Relaxed point defects in Sr5Nb2O10 (C2)

Each is one defect in a periodic cell, named by the atoms that it adds and removes. Nearby atoms may have rearranged, and its site needn't be the most stable one. Unless it was free, the lattice is the bulk crystal's, which may come from another functional.

One interstitial O atom (Nb6O31Sr15), relaxed in r2SCAN+rVV10 with the lattice free:
52
Lattice="3.1812 -0.0261 -8.6125 -9.9758 0.019 0.0266 4.9716 8.6619 0.0068" pbc="T T T"
Sr 3.186 5.742 -8.575
Sr 8.113 8.594 -8.582
O -1.822 0.294 -8.548
O -4.192 4.214 -8.472
O 0.804 1.324 -8.404
O 0.781 7.112 -8.4
Nb -5.165 2.826 -7.311
Nb -0.181 5.724 -7.27
Nb 4.786 8.631 -7.247
O -6.241 1.415 -6.596
O -1.177 4.22 -6.622
O 3.772 7.134 -6.573
Sr -3.422 -0.004 -6.523
Sr 1.548 2.877 -6.486
Sr -3.444 5.734 -6.502
O -3.65 2.472 -6.232
O 4.072 4.089 -6.148
O 1.288 5.386 -6.079
O -0.985 6.968 -6.102
O 6.277 8.193 -6.146
O -0.909 1.212 -6.041
Sr -1.839 3.104 -4.656
Sr -6.821 0.204 -4.636
Sr 3.284 5.82 -4.639
O 1.592 2.082 -4.29
O -3.502 4.92 -4.307
O -4.33 0.044 -4.231
O 1.897 7.898 -4.23
Sr 0.018 0.196 -3.914
Sr -4.961 2.935 -3.94
Sr 0.027 6.096 -3.888
O -0.974 4.193 -2.517
O 4.051 7.037 -2.473
O 1.806 5.395 -2.399
O -3.14 8.177 -2.391
O -6.051 1.361 -2.337
O -3.214 2.547 -2.259
Sr 1.68 2.884 -2.101
O -5.699 4.311 -2.091
Sr -3.412 5.705 -2.098
Sr -3.342 0.071 -1.963
O -0.693 1.409 -2.005
O -0.583 7.226 -1.903
Nb -1.61 2.925 -1.273
Nb 3.326 5.757 -1.293
Nb -1.689 8.633 -1.239
O -7.693 1.315 -0.081
Sr -4.984 2.901 -0.062
O -2.559 4.289 -0.086
O 2.37 7.126 -0.109
O -0.001 3.186 -0.038
O -4.996 6.003 0.001
